Relaxed crystal structures

ZnSnS2Cl2 (P-3m1), relaxed in r2SCAN+rVV10:
{"group": "P-3m1", "cell": {"a": 3.613, "c": 11.815}, "sites": [["Sn", "1a", 0, 0, 0], ["Zn", "1b", 0, 0, 0.5], ["S", "2d", "1/3", "2/3", 0.1253], ["Cl", "2d", "1/3", "2/3", 0.6128]]}

Zn4S3Cl2 (I-4m2), relaxed in r2SCAN+rVV10:
{"group": "I-4m2", "cell": {"a": 3.768, "c": 26.454}, "sites": [["S", "2a", 0, 0, 0], ["Zn", "4f", 0, 0.5, 0.0512], ["S", "4e", 0, 0, 0.3977], ["Zn", "4f", 0, 0.5, 0.8471], ["Cl", "4e", 0, 0, 0.2026]]}

Zn8SnS8Cl4 (P-42m), relaxed in r2SCAN+rVV10:
{"group": "P-42m", "cell": {"a": 5.334, "c": 15.874}, "sites": [["Sn", "1a", 0, 0, 0], ["S", "4n", 0.2673, 0.2673, 0.0831], ["Zn", "4m", 0, 0.5, 0.1687], ["S", "4n", 0.2512, 0.2512, 0.746], ["Zn", "2g", 0, 0, 0.3373], ["Zn", "2h", 0.5, 0.5, 0.3388], ["Cl", "4n", 0.2492, 0.2492, 0.4208]]}

Zn4S3Cl2 (Pmn21), relaxed in r2SCAN+rVV10:
{"group": "Pmn2_1", "cell": {"a": 3.787, "b": 18.554, "c": 5.339}, "sites": [["Zn", "2a", 0, 0.0511, 0.0009], ["S", "2a", 0, 0.9485, 0.7523], ["Zn", "2a", 0, 0.8454, 0], ["S", "2a", 0, 0.1538, 0.7517], ["Zn", "2a", 0, 0.2537, 0.011], ["S", "2a", 0, 0.7422, 0.7559], ["Zn", "2a", 0, 0.6313, -0.0247], ["Cl", "2a", 0, 0.3564, 0.7476], ["Cl", "2a", 0, 0.5456, 0.7135]]}

Zn4S3Cl2 (Cmc21), relaxed in r2SCAN+rVV10:
{"group": "Cmc2_1", "cell": {"a": 3.801, "b": 31.567, "c": 6.203}, "sites": [["Zn", "4a", 0, 0.0339, 0.0024], ["S", "4a", 0, 0.0353, 0.3769], ["Zn", "4a", 0, 0.5705, 0.5], ["S", "4a", 0, 0.5684, 0.8756], ["Zn", "4a", 0, 0.6364, 0.0118], ["S", "4a", 0, 0.6398, 0.3792], ["Zn", "4a", 0, 0.1803, 0.4624], ["Cl", "4a", 0, 0.1692, 0.8645], ["Cl", "4a", 0, 0.2424, 0.3313]]}

Zn3GaS4Cl (Cmc21), relaxed in r2SCAN+rVV10:
{"group": "Cmc2_1", "cell": {"a": 3.752, "b": 32.518, "c": 6.184}, "sites": [["Zn", "4a", 0, 0.0341, 0.0024], ["S", "4a", 0, 0.0335, 0.378], ["Zn", "4a", 0, 0.567, 0.507], ["S", "4a", 0, 0.5682, 0.8799], ["Zn", "4a", 0, 0.6379, -0.02], ["S", "4a", 0, 0.6347, 0.3715], ["Ga", "4a", 0, 0.1708, 0.5102], ["S", "4a", 0, 0.1724, 0.8709], ["Cl", "4a", 0, 0.2295, 0.3583]]}

HgZn6Ga2S9Cl2 (Imm2), relaxed in r2SCAN+rVV10:
{"group": "Imm2", "cell": {"a": 3.763, "b": 41.628, "c": 5.437}, "sites": [["Hg", "2a", 0, 0, 0.9854], ["S", "2b", 0, 0.5, 0.7991], ["S", "4d", 0, 0.0513, 0.7437], ["Zn", "4d", 0, 0.549, -0.0024], ["Zn", "4d", 0, 0.0955, 1.0005], ["S", "4d", 0, 0.5945, 0.7492], ["Zn", "4d", 0, 0.6416, 0.9859], ["S", "4d", 0, 0.1405, 0.7446], ["Ga", "4d", 0, 0.1865, 0.9949], ["S", "4d", 0, 0.6866, 0.74], ["Cl", "4d", 0, 0.2261, 0.7452]]}

Zn3GaS4Cl (P-4), relaxed in r2SCAN+rVV10:
{"group": "P-4", "cell": {"a": 5.354, "c": 26.023}, "sites": [["Zn", "1a", 0, 0, 0], ["Zn", "1c", 0.5, 0.5, 0], ["S", "4h", 0.2508, 0.2494, 0.0517], ["Zn", "2g", 0, 0.5, 0.1031], ["Zn", "2g", 0, 0.5, 0.8961], ["S", "4h", 0.2478, 0.7495, 0.1552], ["Zn", "2e", 0, 0, 0.2076], ["Zn", "2f", 0.5, 0.5, 0.2065], ["S", "4h", 0.2549, 0.2487, 0.2585], ["Zn", "2g", 0, 0.5, 0.3134], ["Ga", "2g", 0, 0.5, 0.6867], ["S", "4h", 0.2602, 0.7469, 0.3608], ["Ga", "2e", 0, 0, 0.4114], ["Cl", "4h", 0.2398, 0.2543, 0.4507]]}

HgZn11Ga4S16Cl4 (P-4), relaxed in r2SCAN+rVV10:
{"group": "P-4", "cell": {"a": 5.387, "c": 26.116}, "sites": [["Hg", "1a", 0, 0, 0], ["Zn", "1c", 0.5, 0.5, 0], ["S", "4h", 0.2668, 0.2654, 0.057], ["Zn", "2g", 0, 0.5, 0.1073], ["Zn", "2g", 0, 0.5, 0.8918], ["S", "4h", 0.2454, 0.7519, 0.159], ["Zn", "2e", 0, 0, 0.2115], ["Zn", "2f", 0.5, 0.5, 0.2089], ["S", "4h", 0.2561, 0.2496, 0.2611], ["Zn", "2g", 0, 0.5, 0.3154], ["Ga", "2g", 0, 0.5, 0.6847], ["S", "4h", 0.2594, 0.7481, 0.3622], ["Ga", "2e", 0, 0, 0.4124], ["Cl", "4h", 0.2386, 0.2539, 0.4512]]}

HgZn11Ga2Al2S16Cl4 (P-4), relaxed in r2SCAN+rVV10:
{"group": "P-4", "cell": {"a": 5.387, "c": 26.123}, "sites": [["Hg", "1a", 0, 0, 0], ["Zn", "1c", 0.5, 0.5, 0], ["S", "4h", 0.2668, 0.2654, 0.057], ["Zn", "2g", 0, 0.5, 0.1073], ["Zn", "2g", 0, 0.5, 0.8918], ["S", "4h", 0.2452, 0.752, 0.1589], ["Zn", "2e", 0, 0, 0.2115], ["Zn", "2f", 0.5, 0.5, 0.2087], ["S", "4h", 0.2567, 0.2499, 0.261], ["Zn", "2g", 0, 0.5, 0.3153], ["Ga", "2g", 0, 0.5, 0.6847], ["S", "4h", 0.2558, 0.7516, 0.3621], ["Al", "2e", 0, 0, 0.4122], ["Cl", "4h", 0.2349, 0.2503, 0.4498]]}

HgZn13Ga2Al2S16Cl8 (P-4), relaxed in r2SCAN+rVV10:
{"group": "P-4", "cell": {"a": 5.373, "c": 31.265}, "sites": [["Hg", "1a", 0, 0, 0], ["Zn", "1c", 0.5, 0.5, 0], ["S", "4h", 0.2666, 0.2654, 0.0478], ["Zn", "2g", 0, 0.5, 0.09], ["Zn", "2g", 0, 0.5, 0.9094], ["S", "4h", 0.2462, 0.7516, 0.1332], ["Zn", "2e", 0, 0, 0.1769], ["Zn", "2f", 0.5, 0.5, 0.1754], ["S", "4h", 0.2536, 0.2498, 0.2188], ["Zn", "2g", 0, 0.5, 0.2651], ["Ga", "2g", 0, 0.5, 0.7364], ["S", "4h", 0.2669, 0.7465, 0.3039], ["Zn", "2e", 0, 0, 0.3422], ["Cl", "4h", 0.2347, 0.2704, 0.3827], ["Al", "2g", 0, 0.5, 0.4274], ["Cl", "4h", 0.2456, 0.7399, 0.4582]]}

HgZn15Ga2Al2S16Cl12 (P-4), relaxed in r2SCAN+rVV10:
{"group": "P-4", "cell": {"a": 5.372, "c": 36.352}, "sites": [["Hg", "1a", 0, 0, 0], ["Zn", "1c", 0.5, 0.5, 0], ["S", "4h", 0.2667, 0.2654, 0.0411], ["Zn", "2g", 0, 0.5, 0.0774], ["Zn", "2g", 0, 0.5, 0.9221], ["S", "4h", 0.2462, 0.7513, 0.1146], ["Zn", "2e", 0, 0, 0.1521], ["Zn", "2f", 0.5, 0.5, 0.1509], ["S", "4h", 0.254, 0.2488, 0.1882], ["Zn", "2g", 0, 0.5, 0.2277], ["Ga", "2g", 0, 0.5, 0.773], ["S", "4h", 0.2668, 0.7438, 0.2614], ["Zn", "2e", 0, 0, 0.2937], ["Cl", "4h", 0.239, 0.2468, 0.331], ["Zn", "2g", 0, 0.5, 0.3666], ["Cl", "4h", 0.2745, 0.7379, 0.3988], ["Al", "2f", 0.5, 0.5, 0.4373], ["Cl", "4h", 0.257, 0.2547, 0.4634]]}

HgZn15Ga2Al2S16Cl12 (P-4), relaxed in r2SCAN+rVV10:
{"group": "P-4", "cell": {"a": 5.401, "c": 35.935}, "sites": [["Hg", "1a", 0, 0, 0], ["Zn", "1c", 0.5, 0.5, 0], ["S", "4h", 0.266, 0.266, 0.0413], ["Zn", "2g", 0, 0.5, 0.0781], ["Zn", "2g", 0, 0.5, 0.922], ["S", "4h", 0.2472, 0.7529, 0.1152], ["Zn", "2e", 0, 0, 0.153], ["Zn", "2f", 0.5, 0.5, 0.1515], ["S", "4h", 0.2518, 0.2524, 0.1893], ["Zn", "2g", 0, 0.5, 0.2265], ["Zn", "2g", 0, 0.5, 0.7738], ["S", "4h", 0.2621, 0.7394, 0.2641], ["Ga", "2e", 0, 0, 0.2899], ["Cl", "4h", 0.2345, 0.2275, 0.3317], ["Zn", "2g", 0, 0.5, 0.3649], ["Cl", "4h", 0.2748, 0.7337, 0.3978], ["Al", "2f", 0.5, 0.5, 0.4368], ["Cl", "4h", 0.2591, 0.2542, 0.4631]]}

HgZn15Ga2Al2S16Cl12 (P2), relaxed in r2SCAN+rVV10:
{"group": "P2", "cell": {"a": 5.362, "b": 35.892, "c": 5.412, "beta": 90.35}, "sites": [["Ga", "1a", 0, -0.0009, 0], ["S", "2e", 0.282, 0.0363, 0.231], ["Hg", "1b", 0, 0.0696, 0.5], ["Ga", "1c", 0.5, 0.0768, 0], ["S", "2e", 0.2642, 0.1172, 0.7612], ["Zn", "1a", 0, 0.1539, 0], ["Zn", "1d", 0.5, 0.1545, 0.5], ["S", "2e", 0.2464, 0.1914, 0.2522], ["Zn", "1b", 0, 0.2293, 0.5], ["Zn", "1c", 0.5, 0.2282, 0], ["S", "2e", 0.2513, 0.2658, 0.7508], ["Zn", "1a", 0, 0.3026, 0], ["Zn", "1d", 0.5, 0.3027, 0.5], ["Cl", "2e", 0.2517, 0.3385, 0.2478], ["Cl", "2e", 0.2471, 0.4078, 0.7404], ["Al", "1b", 0, 0.4348, 0.5], ["Cl", "2e", 0.2334, 0.4734, 0.2739], ["Zn", "1a", 0, 0.5077, 0], ["Cl", "2e", 0.2754, 0.5399, 0.7659], ["Al", "1c", 0.5, 0.5797, 0], ["Cl", "2e", 0.7448, 0.6046, 0.7531], ["Cl", "2e", 0.2473, 0.6736, 0.7477], ["Zn", "1a", 0, 0.7098, 0], ["Zn", "1d", 0.5, 0.7097, 0.5], ["S", "2e", 0.2506, 0.7463, 0.2498], ["Zn", "1b", 0, 0.7835, 0.5], ["Zn", "1c", 0.5, 0.7838, 0], ["S", "2e", 0.2487, 0.8208, 0.7503], ["Zn", "1a", 0, 0.8585, 0], ["Zn", "1d", 0.5, 0.8578, 0.5], ["S", "2e", 0.2537, 0.8952, 0.2497], ["Zn", "1b", 0, 0.9317, 0.5], ["Zn", "1c", 0.5, 0.9336, 0], ["S", "2e", 0.2528, 0.9702, 0.7378]]}
